Relaxed structures: Ti5Ge3 on In2AsP(001)

The contact is strained to fit the semiconductor's face, in one or more orientations, and the learned potential PET-MAD chose the terminations. DFT then relaxed each cell, with the semiconductor's middle held.

A periodic cell with two interfaces (As24Ge24In45P27Ti48), relaxed in r2SCAN:
168
Lattice="-8.4947 4.2479 0 -4.2473 -8.4958 0 -3.7027 -3.444 41.6573" pbc="T T T"
As -10.618 -4.248 1.5
As -6.371 -4.248 1.5
As -10.618 0 1.5
As -6.371 0 1.5
As -2.124 0 1.5
In -6.371 -6.372 3.049
In -10.618 -2.124 3.049
In -6.371 -2.124 3.049
In -2.124 -2.124 3.049
In -6.371 2.124 3.049
P -8.495 -6.372 4.501
P -4.247 -6.372 4.501
P -8.495 -2.124 4.501
P -4.247 -2.124 4.501
P -8.495 2.124 4.501
In -12.742 -4.248 5.954
In -8.495 -4.248 5.954
In -4.247 -4.248 5.954
In -8.495 0 5.954
In -4.247 0 5.954
As -10.618 -4.248 7.501
As -6.371 -4.248 7.501
As -10.618 0 7.501
As -6.371 0 7.501
As -2.124 0 7.501
In -6.33 -2.103 9.027
In -2.089 -2.128 8.994
In -10.606 -6.369 9.104
In -6.386 -6.367 9.064
In -10.715 -2.15 9.072
P -8.5 -2.216 10.42
P -4.179 -2.05 10.443
P -8.541 2.224 10.536
P -4.316 -6.408 10.607
P -8.484 -6.269 10.589
In -8.806 -0.048 11.655
In -3.437 0.08 11.8
In -4.37 -4.153 11.966
In -8.031 -4.112 12.136
In -13.223 -4.227 12.247
As -10.749 -0.811 13.502
As -10.229 -4.942 13.759
As -4.472 -1.35 13.892
P -7.753 0.278 13.94
Ti -9.653 -7.425 14.24
As -5.372 -5.987 14.381
Ti -6.496 -8.256 14.696
Ti -12.434 -5.974 14.781
Ti -11.557 -2.861 14.772
Ti -7.567 -4.814 14.878
Ti -4.132 -3.763 14.864
Ti -6.805 -1.752 14.854
Ti -9.495 -0.246 15.708
Ge -8.977 -2.843 15.95
Ge -2.09 -2.129 15.946
Ti -10.326 -5.268 16.34
Ge -8.103 -6.909 16.417
Ti -4.658 -1.012 16.401
Ge -6.825 0.612 16.427
Ge -12.821 -4.151 16.689
Ge -5.961 -3.431 16.717
Ti -5.397 -6.007 17.031
Ti -6.806 -8.773 17.837
Ti -8.194 -4.62 17.828
Ti -3.326 -3.484 17.774
Ti -10.723 -2.501 17.802
Ti -7.437 -1.42 17.866
Ti -8.527 1.857 17.863
Ti -9.57 -7.39 18.729
Ge -10.684 -4.999 18.944
Ge -4.779 -1.469 18.974
Ge -6.883 -6.489 19.287
Ti -13.186 -3.872 19.312
Ti -6.111 -3.862 19.338
Ge -3.907 -5.488 19.355
Ge -8.626 -2.735 19.723
Ge -10.275 2.21 19.724
Ti -9.712 -0.351 20.002
Ti -7.499 -8.504 20.827
Ti -11.864 -6.331 20.829
Ti -8.578 -5.242 20.809
Ti -4.002 -3.217 20.838
Ti -11.111 -3.119 20.819
Ti -6.527 -1.11 20.843
Ti -5.385 -5.984 21.628
Ge -13.35 -4.301 21.919
Ge -6.485 -3.613 21.946
Ti -8.991 -2.479 22.324
Ge -11.195 -0.837 22.285
Ti -10.422 1.787 22.329
Ge -8.216 0.147 22.363
Ge -10.316 -4.88 22.69
Ge -4.418 -1.346 22.725
Ti -9.762 -7.453 22.936
Ti -6.602 -8.186 23.801
Ti -12.56 -6.067 23.817
Ti -7.67 -4.977 23.795
Ti -11.79 -2.868 23.803
Ti -6.915 -1.736 23.844
Ti -4.382 -3.846 23.884
Ti -9.692 -0.342 24.604
Ge -9.12 -2.928 24.93
Ge -2.29 -2.176 24.953
Ge -11.201 -7.942 25.214
Ge -8.302 -6.969 25.325
Ti -10.486 -5.303 25.276
Ti -4.781 -1.092 25.335
Ge -13.017 -4.158 25.646
Ge -6.174 -3.501 25.74
Ti -5.625 -6.053 26.016
Ti -3.569 -3.639 26.746
Ti -12.93 -6.69 26.794
Ti -10.929 -2.629 26.772
Ti -8.363 -4.622 26.888
Ti -6.902 -8.863 26.967
Ti -7.556 -1.418 26.954
P -9.838 -0.405 27.087
Ti -9.768 -7.403 27.558
P -10.687 -5.074 27.708
P -7.321 -6.553 27.771
P -4.879 -1.478 27.767
P -4.214 -5.74 28.021
P -13.88 -5.478 28.616
In -8.026 -2.94 29.361
In -7.987 0.216 29.387
In -12.261 -3.609 29.608
In -3.827 -3.55 29.63
In -7.709 -8.135 29.847
As -10.08 -7.671 30.984
As -10.05 -3.419 31.078
As -5.983 -3.417 31.11
As -10.059 0.734 31.071
As -5.712 -7.658 31.411
In -10.055 -5.547 32.638
In -14.306 -5.673 32.724
In -10.092 -1.343 32.696
In -5.824 -1.293 32.658
In -5.846 -5.444 32.759
P -7.95 -9.816 34.156
P -12.197 -5.568 34.156
P -7.95 -5.568 34.156
P -12.197 -1.32 34.156
P -7.95 -1.32 34.156
In -12.197 -7.692 35.61
In -7.95 -7.692 35.61
In -12.197 -3.444 35.61
In -7.95 -3.444 35.61
In -3.703 -3.444 35.61
As -14.321 -7.692 37.157
As -10.074 -7.692 37.157
As -5.826 -7.692 37.157
As -10.074 -3.444 37.157
As -5.826 -3.444 37.157
In -10.074 -9.816 38.705
In -14.321 -5.568 38.705
In -10.074 -5.568 38.705
In -5.826 -5.568 38.705
In -10.074 -1.32 38.705
P -7.95 -9.816 40.157
P -12.197 -5.568 40.157
P -7.95 -5.568 40.157
P -12.197 -1.32 40.157
P -7.95 -1.32 40.157
In -12.197 -7.692 41.611
In -7.95 -7.692 41.611
In -12.197 -3.444 41.611
In -7.95 -3.444 41.611
In -3.703 -3.444 41.611
